Relaxed structures from a DFT study of N on O's site next to S on O's site in ZnO (P63mc)

They can include metastable forms, forms that only their symmetry keeps from distorting, and reference structures, such as a clean host or a free molecule. Many lattices were held, and may come from another functional. Learned potentials proposed many of the starting structures, and made any amorphous part.

A supercell with the defect (1 N, 68 O, 1 S and 70 Zn atoms, charge -1), relaxed in r2SCAN:
140
Lattice="0 11.2078 -5.2115 8.0885 -8.4059 -5.2115 -8.0885 -8.4059 -5.2115" pbc="T T T"
O 0.011 -9.358 -13.648
O -0.04 -3.702 -13.61
Zn 1.607 -4.637 -13.054
Zn -0.029 -7.493 -13.006
Zn -1.631 -4.67 -13.035
Zn -3.263 -1.869 -13.018
Zn 3.242 -1.865 -13.029
Zn -0.023 -1.84 -13.023
O -1.618 -10.264 -11.074
O -3.237 -7.455 -11.091
O 3.241 -7.484 -11.079
O -1.603 -4.714 -11.054
O 1.619 -4.664 -11.055
O 1.644 0.933 -11.066
O 4.838 0.932 -11.057
O -0.048 -13.011 -11.032
O 1.615 -10.293 -11.008
O -0.007 -7.498 -11.03
O -3.196 -1.978 -11.047
O -0.01 -1.856 -11.041
O 3.241 -1.864 -11.044
S -4.858 0.872 -11.047
O -1.55 0.944 -11.046
Zn 1.624 -6.543 -10.472
Zn -0.006 -3.737 -10.458
Zn 0.002 -14.913 -10.419
Zn 1.619 -12.183 -10.413
Zn -1.657 -12.116 -10.408
Zn -0.003 -9.36 -10.408
Zn -1.618 -6.567 -10.407
Zn -3.218 -3.829 -10.397
Zn 3.233 -3.736 -10.44
Zn -1.646 -0.927 -10.435
Zn 1.616 -0.933 -10.446
Zn 4.865 -0.932 -10.438
Zn 0.053 1.886 -10.438
Zn 3.243 1.889 -10.448
Zn 6.44 1.896 -10.434
Zn -4.85 -1.225 -10.307
Zn -6.674 2.043 -10.346
Zn -3.06 1.996 -10.34
O -3.209 -9.307 -8.529
O 3.24 -9.339 -8.452
O -4.849 -6.552 -8.476
O 1.618 -6.546 -8.481
O 4.854 -6.549 -8.465
O -0.009 -3.743 -8.475
O 3.234 -3.74 -8.455
O 6.48 -3.745 -8.45
O -1.633 -0.94 -8.456
O 1.615 -0.934 -8.463
O 4.859 -0.933 -8.456
O 0.002 1.873 -8.464
O 3.236 1.88 -8.473
O 6.467 1.868 -8.453
O 1.617 4.671 -8.459
O -1.653 -12.119 -8.428
O 1.615 -12.146 -8.428
O -0.003 -9.343 -8.432
O -1.62 -6.545 -8.437
O -6.473 -3.77 -8.422
O -3.238 -3.765 -8.427
O -4.851 -1.008 -8.355
O -3.195 1.892 -8.376
O -4.829 4.682 -8.408
O -1.599 4.692 -8.434
O 4.837 4.67 -8.447
O -6.506 1.866 -8.35
Zn 1.606 -4.681 -7.864
Zn 4.859 -4.682 -7.853
Zn -0.007 -1.878 -7.863
Zn 3.237 -1.869 -7.853
Zn -4.851 0.919 -7.874
Zn 1.622 0.943 -7.861
Zn 1.623 -10.275 -7.833
Zn 4.86 -10.262 -7.821
Zn -1.643 -10.249 -7.807
Zn -3.254 -7.472 -7.794
Zn 0.004 -7.47 -7.83
Zn 3.235 -7.469 -7.839
Zn -4.858 -4.714 -7.781
Zn -1.608 -4.683 -7.808
Zn -6.495 -1.913 -7.764
Zn -3.206 -1.909 -7.769
Zn 6.474 -1.884 -7.835
Zn -1.591 0.916 -7.806
Zn 4.849 0.942 -7.85
Zn 0.006 3.737 -7.825
Zn 3.225 3.738 -7.818
Zn -3.223 3.769 -7.788
Zn 1.634 6.537 -7.806
Zn -1.593 6.559 -7.8
O 3.222 -7.457 -5.861
O 1.598 -4.669 -5.886
O 4.851 -4.665 -5.876
O -0.014 -1.867 -5.889
O 3.234 -1.862 -5.871
O 1.615 0.952 -5.897
O -0.02 3.703 -5.858
O 0.017 -7.458 -5.849
N -6.523 -7.398 -5.821
O -3.17 -7.395 -5.826
O 6.421 -7.448 -5.834
O -4.825 -4.651 -5.814
O -1.589 -4.63 -5.836
O -3.217 -1.87 -5.804
O -1.614 0.913 -5.84
O -3.229 3.734 -5.813
O 3.23 3.713 -5.845
O 1.583 6.427 -5.833
O -1.609 6.529 -5.828
O -0.077 9.309 -5.828
Zn 3.224 -3.749 -5.296
Zn 1.594 -0.911 -5.303
Zn 4.86 -0.911 -5.283
Zn -4.909 -6.58 -5.216
Zn -1.57 -6.482 -5.199
Zn 1.623 -6.518 -5.219
Zn 4.83 -6.516 -5.211
Zn -3.223 -3.741 -5.188
Zn 0.024 -3.706 -5.203
Zn -4.85 -0.936 -5.225
Zn -1.602 -0.938 -5.188
Zn -0.001 1.845 -5.216
Zn 3.227 1.844 -5.217
Zn -3.235 1.851 -5.235
Zn 1.591 4.578 -5.178
Zn -1.606 4.664 -5.209
Zn 0.026 7.463 -5.203
O 1.584 -0.911 -3.353
O 3.229 -3.781 -3.33
O -0.012 1.87 -3.269
O -3.219 -3.731 -3.211
O 0.025 -3.719 -3.227
O -1.605 -0.93 -3.219
Zn 3.222 -1.859 -2.866
Zn 0.036 -1.839 -2.583
Zn -1.603 0.947 -2.595
Zn -0.007 3.7 -2.573
Zn 1.607 0.921 -2.519
